Relaxed surfaces of BaS4Se3 (P3)

Miller indices refer to the conventional cell with roughly a = 13.2 Å, c = 4.4 Å. A slab's termination, or an adsorbate's site, needn't be the most stable one. Unless it was free, the lattice is the bulk crystal's, which may come from another functional.

A (03-31) slab (12 Ba, 48 S and 36 Se atoms), relaxed in r2SCAN+rVV10 with the first 36 atoms held:
96
Lattice="13.1983 0 0 -6.5991 17.4726 0 0 0 27.3258" pbc="T T F"
S -0.967 11.099 11.744
Se 4.64 8.43 11.906
Ba 10.446 3.021 11.95
S -1.233 5.97 11.959
S 0.64 12.36 12.04
S 8.066 0.605 12.162
S 2.791 16.497 12.237
Se 8.204 8.029 12.37
Ba 0.957 8.387 12.48
S 2.265 11.23 12.595
Se 6.953 13.58 12.685
S 1.863 5.257 12.783
S -2.106 17.353 13
Ba 1.795 1.937 13.204
S 8.257 4.865 13.22
Se 4.7 17.218 13.176
Se 4.027 5.489 13.269
S -3.922 16.44 13.305
Se 6.232 8.338 13.662
Se -2.129 10.972 13.663
S 4.775 3.452 13.851
Se 4.955 13.949 13.909
S -0.63 3.86 14.399
Se -4.587 13.533 14.39
S -0.967 14.43 14.626
Ba 10.446 6.353 14.832
S -1.233 9.302 14.84
Se 4.64 11.762 14.788
S 0.64 15.692 14.921
S 8.066 3.937 15.044
S 9.39 2.356 15.119
Se 8.204 11.361 15.251
Ba 0.957 11.719 15.362
S 2.265 14.562 15.477
Se -6.245 16.912 15.567
S 1.863 8.589 15.665
S 3.143 14.898 7.146
Se 11.561 3.775 7.439
S -4.411 14.125 7.829
Se 9.788 5.979 7.932
Se 8.085 7.744 8.088
Se 6.17 6.459 8.265
S 6.061 14.855 8.727
S -0.941 7.908 8.937
S 2.644 14.162 8.899
S -3.639 12.818 9.07
Ba 3.843 17.167 9.132
S 11.928 2.513 9.227
Se 8.705 4.247 9.226
S 0.832 8.947 9.224
Ba 0.632 4.921 9.523
S 2.302 7.609 9.74
Se 6.914 10.365 9.874
S 1.946 2.033 9.991
Se 6.884 5.341 10.211
Se 4.709 14.078 10.177
S 8.147 1.469 10.309
Ba -4.834 16.208 10.331
Se 4.124 2.235 10.442
Se -2.052 7.754 10.897
S -3.456 13.469 10.941
S 4.793 0.179 10.971
Se 4.88 10.632 11.036
S 12.562 0.559 11.546
Se 8.532 10.251 11.575
S 4.61 3.179 15.887
Se 4.082 8.713 15.886
Se 11.355 2.99 16.057
Ba 1.769 5.377 16.07
S 8.274 8.178 16.146
S 2.727 2.102 16.175
S 4.806 6.699 16.64
Se -2.047 14.196 16.606
Se 6.266 11.05 16.95
Se 4.981 17.231 16.871
Se -4.566 16.612 17.218
S -0.605 7.522 17.465
Ba -2.957 10.033 17.547
S -0.992 12.597 17.748
Se 4.644 15.01 17.679
Se 1.501 2.781 17.823
S 5.719 0.063 17.867
S 7.25 1.307 17.942
Se -5.093 14.457 18.009
S 9.566 5.787 18.114
S 8.251 7.412 18.054
Ba 1.107 15.041 18.202
S 2.162 11.995 18.312
S 8.912 0.51 18.678
S 4.603 6.655 18.692
Ba 2.345 8.963 18.721
S 7.439 11.314 18.746
Se 4.303 11.595 18.796
Se -1.735 6.444 19.046
S 2.722 5.98 19.154
Se 6.26 14.908 19.379

A (03-31) slab (12 Ba, 48 S and 36 Se atoms), relaxed in r2SCAN+rVV10 with the first 36 atoms held:
96
Lattice="13.1983 0 0 -6.5991 17.4726 0 0 0 27.3258" pbc="T T F"
S -0.967 11.099 11.744
Se 4.64 8.43 11.906
Ba 10.446 3.021 11.95
S -1.233 5.97 11.959
S 0.64 12.36 12.04
S 8.066 0.605 12.162
S 2.791 16.497 12.237
Se 8.204 8.029 12.37
Ba 0.957 8.387 12.48
S 2.265 11.23 12.595
Se 6.953 13.58 12.685
S 1.863 5.257 12.783
S -2.106 17.353 13
Ba 1.795 1.937 13.204
S 8.257 4.865 13.22
Se 4.7 17.218 13.176
Se 4.027 5.489 13.269
S -3.922 16.44 13.305
Se 6.232 8.338 13.662
Se -2.129 10.972 13.663
S 4.775 3.452 13.851
Se 4.955 13.949 13.909
S -0.63 3.86 14.399
Se -4.587 13.533 14.39
S -0.967 14.43 14.626
Ba 10.446 6.353 14.832
S -1.233 9.302 14.84
Se 4.64 11.762 14.788
S 0.64 15.692 14.921
S 8.066 3.937 15.044
S 9.39 2.356 15.119
Se 8.204 11.361 15.251
Ba 0.957 11.719 15.362
S 2.265 14.562 15.477
Se -6.245 16.912 15.567
S 1.863 8.589 15.665
S 3.107 14.884 7.169
Se 11.551 3.79 7.442
S -4.303 14.146 7.837
Se 9.776 5.98 7.946
Se 8.057 7.735 8.083
Se 6.15 6.442 8.275
S 6.049 14.859 8.707
S -0.944 7.907 8.938
S 2.642 14.151 8.93
S -3.576 12.832 9.098
Ba 3.85 17.168 9.14
S 11.92 2.519 9.221
Se 8.693 4.244 9.235
S 0.829 8.944 9.221
Ba 0.633 4.92 9.528
S 2.301 7.608 9.737
Se 6.915 10.373 9.875
S 1.943 2.029 9.988
Se 6.874 5.337 10.225
Se 4.721 14.074 10.176
S 8.147 1.467 10.308
Ba -4.841 16.202 10.331
Se 4.121 2.231 10.439
Se -2.052 7.755 10.901
S 4.79 0.175 10.97
Se 4.88 10.634 11.039
S -3.439 13.476 10.972
S 12.561 0.559 11.545
Se 8.536 10.249 11.573
S 4.608 3.178 15.887
Se 4.082 8.717 15.888
Se 11.356 2.987 16.057
Ba 1.768 5.38 16.07
S 8.274 8.179 16.143
S 2.73 2.095 16.177
S 4.806 6.702 16.64
Se -2.045 14.196 16.607
Se 4.978 17.228 16.868
Se 6.267 11.06 16.959
Se -4.564 16.61 17.216
S -0.606 7.522 17.463
Ba -2.96 10.033 17.548
S -0.992 12.593 17.746
Se 4.644 15.008 17.679
Se 1.487 2.78 17.811
S 5.706 0.07 17.906
S 7.237 1.317 17.987
S 8.249 7.408 18.049
Se -5.092 14.457 18.009
S 9.564 5.784 18.11
Ba 1.1 15.049 18.2
S 2.163 11.997 18.311
S 8.914 0.507 18.679
S 4.601 6.655 18.692
Ba 2.345 8.966 18.722
S 7.446 11.314 18.754
Se 4.302 11.597 18.802
Se -1.737 6.442 19.042
S 2.72 5.98 19.151
Se 6.261 14.912 19.378

A (21-31) slab (12 Ba, 48 S and 36 Se atoms), relaxed in r2SCAN+rVV10 with the first 65 atoms held:
96
Lattice="13.914 0 0 3.4704 15.4846 0 0 0 32.8661" pbc="T T F"
S 13.71 11.117 12.327
Se 14.574 7.482 12.371
S 7.978 0.061 12.61
S 10.189 9.094 12.599
Se 5.799 0.572 12.815
Se 2.188 9.167 13.064
Ba 10.943 12.226 13.175
S 8.222 14.166 13.365
Se 4.04 7.791 13.617
S 6.875 6.156 13.77
Se 3.649 12.069 13.918
S 14.138 2.539 14.069
Ba 5.235 15.297 14.079
S 5.858 12.057 14.224
S 10.148 6.015 14.442
Se 13.846 6.556 14.429
Ba 7.425 9.139 14.406
S 8.871 0.273 14.459
S 12.26 1.854 14.547
Se 10.883 8.138 14.491
S 15.826 15.295 14.819
Se 1.846 5.245 14.952
S 8.261 5.961 15.276
S 12.316 13.936 15.411
Se 13.179 10.301 15.455
S 6.583 2.88 15.695
Se 3.4 6.868 15.713
S 8.795 11.913 15.683
Se 4.405 3.391 15.9
Se 14.708 11.986 16.148
Ba 9.549 15.045 16.259
S 3.357 1.5 16.45
Se 2.645 10.61 16.701
S 5.48 8.975 16.855
Se 16.168 14.888 17.002
Ba 14.284 2.631 17.163
S 12.743 5.358 17.153
S 4.463 14.876 17.308
S 7.476 3.092 17.543
S 8.754 8.834 17.527
Se 12.451 9.375 17.514
Ba 6.031 11.958 17.49
S 10.865 4.673 17.631
Se 9.488 10.957 17.575
S 10.961 2.629 17.904
Se 14.366 8.064 18.036
S 6.866 8.78 18.36
S 7.451 1.271 18.495
Se 11.784 13.12 18.54
S 5.189 5.699 18.779
Se 15.919 9.687 18.797
S 7.4 14.732 18.768
Se 3.01 6.21 18.984
Se 13.313 14.805 19.233
Ba 4.684 2.379 19.344
S 1.963 4.319 19.534
Se 15.164 13.429 19.786
S 4.086 11.794 19.939
Se 11.303 2.222 20.087
Ba 12.89 5.45 20.247
S 13.512 2.21 20.393
S 7.359 11.653 20.611
Se 11.057 12.194 20.598
Ba 4.636 14.776 20.575
Se 8.094 13.775 20.659
S 6.855 11.363 7.852
S 8.88 10.927 7.995
S 5.802 9.631 8.147
S 12.773 13.038 9.721
S 9.535 11.385 9.902
Se 10.553 13.386 9.882
Se 5.227 9.512 10.32
S 5.27 15.23 10.985
Ba 6.559 12.377 11.106
S 7.189 9.371 11.284
S 3.366 14.627 11.452
S 13.64 13 11.593
S 3.306 12.579 11.735
S 6.129 5.989 20.599
Se 12.936 10.841 21.064
S 5.476 11.547 21.432
S 6.193 4.169 21.568
Se 6.93 0.639 21.668
Se 14.509 12.434 21.845
S 2.753 2.165 21.999
Ba 3.476 5.068 22.203
Se 8.562 2.221 22.307
Se 10.382 0.778 22.915
S 16.353 14.462 22.859
S 5.596 14.475 23.707
Se 9.641 15.386 23.78
Ba 0.451 1.42 23.926
Se 3.411 2.604 24.109
Se 11.425 13.955 24.327
S 3.725 13.959 24.415
Se 13.092 15.433 24.998

A (03-31) slab (12 Ba, 48 S and 36 Se atoms), relaxed in r2SCAN+rVV10 with the first 38 atoms held:
96
Lattice="13.1983 0 0 -6.5991 17.4726 0 0 0 27.1388" pbc="T T F"
S -0.967 14.43 11.556
Se 4.64 11.762 11.718
Ba 10.446 6.353 11.762
S -1.233 9.302 11.771
S 0.64 15.692 11.852
S 9.39 2.356 12.049
S 8.066 3.937 11.974
Se 8.204 11.361 12.182
Ba 0.957 11.719 12.292
S 2.265 14.562 12.407
Se -6.245 16.912 12.497
S 1.863 8.589 12.595
S 4.493 3.212 12.812
Se 11.3 3.077 12.988
Ba 1.795 5.269 13.016
S 8.257 8.197 13.032
S 2.677 2.3 13.117
Se 4.027 8.821 13.081
Se 6.232 11.67 13.474
Se -2.129 14.304 13.475
S 4.775 6.784 13.663
Se 4.955 17.281 13.721
S -0.63 7.192 14.211
Se -4.587 16.865 14.202
S 5.632 0.29 14.438
Ba -2.752 9.685 14.644
Se 4.64 15.094 14.6
S 7.239 1.551 14.733
S -1.233 12.634 14.652
S 9.39 5.688 14.931
S 8.066 7.269 14.856
Se -4.994 14.693 15.063
Ba 0.957 15.051 15.174
S 8.864 0.421 15.289
Se 0.354 2.771 15.379
S 1.863 11.921 15.477
S 4.493 6.544 15.694
Se -1.899 6.409 15.87
S 9.582 1.145 6.979
Se 8.033 9.903 7.955
S 4.001 0.984 8.106
S 12.636 0.977 8.197
Se 5.903 10.594 8.494
Se 4.846 8.478 8.73
S -0.98 11.152 8.677
S 9.281 0.43 8.762
Ba 10.693 3.556 8.812
S -1.598 6.405 8.949
S 0.731 12.27 8.994
S -2.192 16.977 9.335
Se 8.258 7.883 9.367
Ba 0.69 8.179 9.41
S 2.253 10.988 9.499
Se 6.948 13.7 9.655
Se 11.437 0.172 9.758
S 1.798 5.239 9.784
S 8.177 4.838 10.144
Ba 1.711 2.006 10.157
Se 3.976 5.483 10.222
Se 6.289 8.089 10.581
Se -2.113 10.984 10.602
S 4.758 3.46 10.78
Se 4.923 13.952 10.835
S -3.451 16.767 10.847
S -0.62 3.93 11.394
Se -4.639 13.568 11.36
Se 4.082 12.037 15.702
Ba 1.732 8.707 15.906
S 8.259 11.515 15.947
S 2.593 5.462 15.983
Se 4.583 0.086 16.438
S 4.791 10.015 16.447
Se 11.604 3.118 16.695
Se 6.258 14.386 16.767
Se 2.042 2.466 17.032
S -0.613 10.857 17.285
S 7.147 4.736 17.44
Ba -2.968 13.353 17.362
Se 11.231 0.913 17.516
S -1.012 15.902 17.545
Se 1.518 6.126 17.721
Se 1.499 0.317 17.823
S 9.537 9.142 17.94
S 8.213 10.755 17.856
Ba 7.674 0.8 18.037
S 5.21 4.078 17.973
S 2.162 15.294 18.126
S 8.546 3.859 18.484
S 4.603 9.959 18.5
Ba 2.355 12.279 18.54
S 7.436 14.657 18.559
Se 4.308 14.917 18.616
Se -1.771 9.819 18.875
S 2.722 9.299 18.977
Se 12.863 0.785 19.201
Se 5.249 2.637 19.501
